Relaxed structures: R-3m MgAl2Se4(0001) on P63mc ZnO(0001)A

3 cells of MgAl2Se4(0001) on 4 of ZnO(0001)A, with [1-100] along [11-20]; the film is strained by −3.7% and −3.7% in the plane and +2.4% along its normal. The learned potential PET-MAD placed the film on the substrate, for up to three pairs of terminations. DFT then relaxed up to 6 Å on each side of the interface, with the rest of the substrate held and the rest of the film rigid, and the same atoms of each slab alone.

The interface (12 Al, 6 Mg, 36 O, 24 Se and 36 Zn atoms), relaxed in r2SCAN+rVV10:
114
Lattice="6.4641 0 0 -3.232 5.5981 0 0 0 60.48" pbc="T T F"
O 1.612 0.902 6.833
O -0.032 3.749 6.839
O 3.259 3.75 6.837
Zn -1.618 4.667 7.343
Zn 0.236 2.005 7.415
Zn 2.99 2.005 7.412
Zn 1.613 4.393 7.405
O 1.615 4.678 9.348
O -0.012 1.861 9.355
O 3.242 1.861 9.351
O -1.617 4.666 9.392
Zn 1.615 0.912 9.991
Zn 4.846 0.931 9.994
Zn -0.019 3.743 9.99
Zn 3.249 3.742 9.989
O 1.616 0.933 11.96
O 4.848 0.933 11.96
O 0 3.732 11.96
O 3.232 3.732 11.96
Zn 0 1.866 12.586
Zn 3.232 1.866 12.586
Zn -1.616 4.665 12.586
Zn 1.616 4.665 12.586
O 0 1.866 14.561
O 3.232 1.866 14.561
O -1.616 4.665 14.561
O 1.616 4.665 14.561
Zn 1.616 0.933 15.187
Zn 4.848 0.933 15.187
Zn 0 3.732 15.187
Zn 3.232 3.732 15.187
O 1.616 0.933 17.162
O 4.848 0.933 17.162
O 0 3.732 17.162
O 3.232 3.732 17.162
Zn 0 1.866 17.788
Zn 3.232 1.866 17.788
Zn -1.616 4.665 17.788
Zn 1.616 4.665 17.788
O 0 1.866 19.763
O 3.232 1.866 19.763
O -1.616 4.665 19.763
O 1.616 4.665 19.763
Zn 1.616 0.933 20.389
Zn 4.848 0.933 20.389
Zn 0 3.732 20.389
Zn 3.232 3.732 20.389
O 1.616 0.933 22.364
O 4.848 0.933 22.364
O 0 3.732 22.364
O 3.232 3.732 22.364
Zn 0 1.866 22.989
Zn 3.232 1.866 22.989
Zn -1.616 4.665 22.989
Zn 1.616 4.665 22.989
O -1.616 4.664 24.948
O 3.266 1.835 24.97
O -0.042 1.851 24.97
O 1.625 4.707 24.97
Zn 1.607 0.953 25.515
Zn 0.023 3.728 25.516
Zn 3.219 3.713 25.516
Zn 4.848 0.932 25.764
O 1.584 0.912 27.478
O 3.265 3.712 27.478
O 0 3.767 27.479
O 4.848 0.931 27.8
Zn -1.616 4.663 27.838
Zn 0.084 1.947 28.285
Zn 3.117 1.895 28.285
Zn 1.647 4.548 28.286
O 1.615 2.795 29.417
Se 2.849 0.662 30.856
Se -0.846 2.791 30.856
Se 2.846 4.928 30.856
Al 1.617 2.795 31.232
Al 4.848 0.927 32.074
Al -1.615 4.659 32.066
Se 1.62 2.799 33.731
Se 4.853 0.934 34.318
Se -1.613 4.667 34.311
Mg 2.699 0.938 35.658
Mg -0.533 2.804 35.658
Mg 2.699 4.67 35.658
Se 0.544 0.936 37.141
Se 3.776 2.802 37.141
Se 0.544 4.668 37.141
Al 0.551 0.938 39.419
Al 3.783 2.804 39.419
Al 0.551 4.67 39.419
Se 2.705 0.939 40.537
Se -0.527 2.805 40.537
Se 2.705 4.671 40.537
Se 0.549 0.939 43.944
Se 3.781 2.805 43.944
Se 0.549 4.671 43.944
Al 2.703 0.939 45.061
Al -0.529 2.805 45.061
Al 2.703 4.671 45.061
Se 2.699 0.938 47.34
Se -0.533 2.804 47.34
Se 2.699 4.67 47.34
Mg 0.544 0.938 48.822
Mg 3.776 2.804 48.822
Mg 0.544 4.67 48.822
Se 4.854 0.935 50.3
Se 1.622 2.801 50.3
Se -1.61 4.667 50.3
Al 4.864 0.922 52.576
Al 1.632 2.788 52.576
Al -1.6 4.654 52.576
Se 0.555 0.923 53.697
Se 3.787 2.789 53.697
Se 0.555 4.655 53.697

The strained slab of R-3m MgAl2Se4(0001) alone (12 Al, 6 Mg and 24 Se atoms), relaxed in r2SCAN+rVV10:
42
Lattice="6.4641 0 0 -3.232 5.5981 0 0 0 36" pbc="T T F"
Se 2.679 0.932 6.533
Se -0.547 2.798 6.532
Se 2.68 4.663 6.528
Al 4.836 0.931 7.648
Al 1.605 2.799 7.651
Al -1.631 4.662 7.65
Se 4.853 0.934 9.93
Se 1.62 2.799 9.929
Se -1.612 4.666 9.929
Mg 2.699 0.936 11.416
Mg -0.534 2.802 11.416
Mg 2.699 4.668 11.416
Se 0.543 0.934 12.899
Se 3.776 2.8 12.899
Se 0.543 4.666 12.899
Al 0.55 0.936 15.177
Al 3.782 2.802 15.177
Al 0.55 4.668 15.177
Se 2.704 0.937 16.295
Se -0.528 2.803 16.295
Se 2.704 4.669 16.295
Se 0.548 0.937 19.702
Se 3.78 2.803 19.702
Se 0.548 4.669 19.702
Al 2.703 0.937 20.819
Al -0.53 2.803 20.819
Al 2.702 4.669 20.819
Se 2.699 0.936 23.098
Se -0.534 2.802 23.098
Se 2.698 4.668 23.098
Mg 0.544 0.936 24.58
Mg 3.776 2.802 24.58
Mg 0.544 4.668 24.58
Se 4.854 0.933 26.058
Se 1.622 2.799 26.058
Se -1.61 4.665 26.058
Al 4.864 0.92 28.334
Al 1.631 2.786 28.334
Al -1.601 4.652 28.334
Se 0.554 0.921 29.455
Se 3.786 2.787 29.455
Se 0.554 4.653 29.455

The interface (12 Al, 6 Mg, 36 O, 24 Se and 36 Zn atoms), relaxed in r2SCAN+rVV10:
114
Lattice="6.4641 0 0 -3.232 5.5981 0 0 0 61.44" pbc="T T F"
Zn -1.612 2.805 6.87
O 4.848 1.049 7.702
O -0.094 3.686 7.704
O 3.323 3.683 7.706
O 1.618 0.936 7.786
Zn 1.617 4.669 8.107
Zn 0.112 1.801 8.478
Zn 3.119 1.805 8.476
Zn -1.618 4.797 8.481
O 1.617 4.664 10.181
O -0.005 1.868 10.423
O 3.227 1.868 10.424
O -1.617 4.663 10.425
Zn 1.614 0.933 11.016
Zn 4.846 0.889 10.972
Zn 0.038 3.752 10.973
Zn 3.193 3.752 10.974
O 1.616 0.933 12.958
O 4.848 0.933 12.958
O 0 3.732 12.958
O 3.232 3.732 12.958
Zn 0 1.866 13.584
Zn 3.232 1.866 13.584
Zn -1.616 4.665 13.584
Zn 1.616 4.665 13.584
O 0 1.866 15.559
O 3.232 1.866 15.559
O -1.616 4.665 15.559
O 1.616 4.665 15.559
Zn 1.616 0.933 16.184
Zn 4.848 0.933 16.184
Zn 0 3.732 16.184
Zn 3.232 3.732 16.184
O 1.616 0.933 18.16
O 4.848 0.933 18.16
O 0 3.732 18.16
O 3.232 3.732 18.16
Zn 0 1.866 18.785
Zn 3.232 1.866 18.785
Zn -1.616 4.665 18.785
Zn 1.616 4.665 18.785
O 0 1.866 20.761
O 3.232 1.866 20.761
O -1.616 4.665 20.761
O 1.616 4.665 20.761
Zn 1.616 0.933 21.386
Zn 4.848 0.933 21.386
Zn 0 3.732 21.386
Zn 3.232 3.732 21.386
O 1.616 0.933 23.362
O 4.848 0.933 23.362
O 0 3.732 23.362
O 3.232 3.732 23.362
Zn 0 1.866 23.987
Zn 3.232 1.866 23.987
Zn -1.616 4.665 23.987
Zn 1.616 4.665 23.987
O 1.617 4.666 25.923
O -0.033 1.821 25.962
O 3.212 1.918 25.962
O -1.559 4.658 25.962
Zn 1.618 0.933 26.506
Zn 4.782 0.886 26.628
Zn 0.075 3.697 26.626
Zn 3.226 3.813 26.627
O 1.618 0.933 28.574
O 4.661 0.954 28.567
O 0.082 3.561 28.565
O 3.342 3.889 28.566
Zn -0.126 1.705 28.842
Zn 3.157 2.06 28.844
Zn -1.41 4.634 28.841
Se -0.511 0.942 31.668
Se 2.704 2.774 31.669
Se -0.548 4.671 31.668
Al 1.626 4.662 32.746
Al 1.626 0.929 32.815
Al -1.606 2.796 32.792
Se 1.626 4.667 35.03
Se 1.626 0.935 35.087
Se -1.606 2.801 35.067
Mg -0.529 0.935 36.545
Mg 2.703 2.801 36.545
Mg -0.529 4.667 36.545
Se 3.78 0.933 38.028
Se 0.548 2.799 38.028
Se -2.684 4.665 38.028
Al 3.787 0.935 40.306
Al 0.555 2.802 40.306
Al -2.677 4.668 40.306
Se -0.523 0.937 41.424
Se 2.709 2.803 41.424
Se -0.523 4.669 41.424
Se 3.785 0.937 44.831
Se 0.553 2.803 44.831
Se -2.679 4.669 44.831
Al -0.525 0.936 45.948
Al 2.707 2.802 45.948
Al -0.525 4.668 45.948
Se -0.529 0.936 48.227
Se 2.703 2.802 48.227
Se -0.529 4.668 48.227
Mg 3.781 0.935 49.709
Mg 0.548 2.801 49.709
Mg -2.684 4.667 49.709
Se 1.626 0.933 51.187
Se -1.606 2.799 51.187
Se 1.626 4.665 51.187
Al 1.636 0.92 53.463
Al -1.596 2.786 53.463
Al 1.636 4.652 53.463
Se 3.791 0.921 54.584
Se 0.559 2.787 54.584
Se -2.673 4.653 54.584
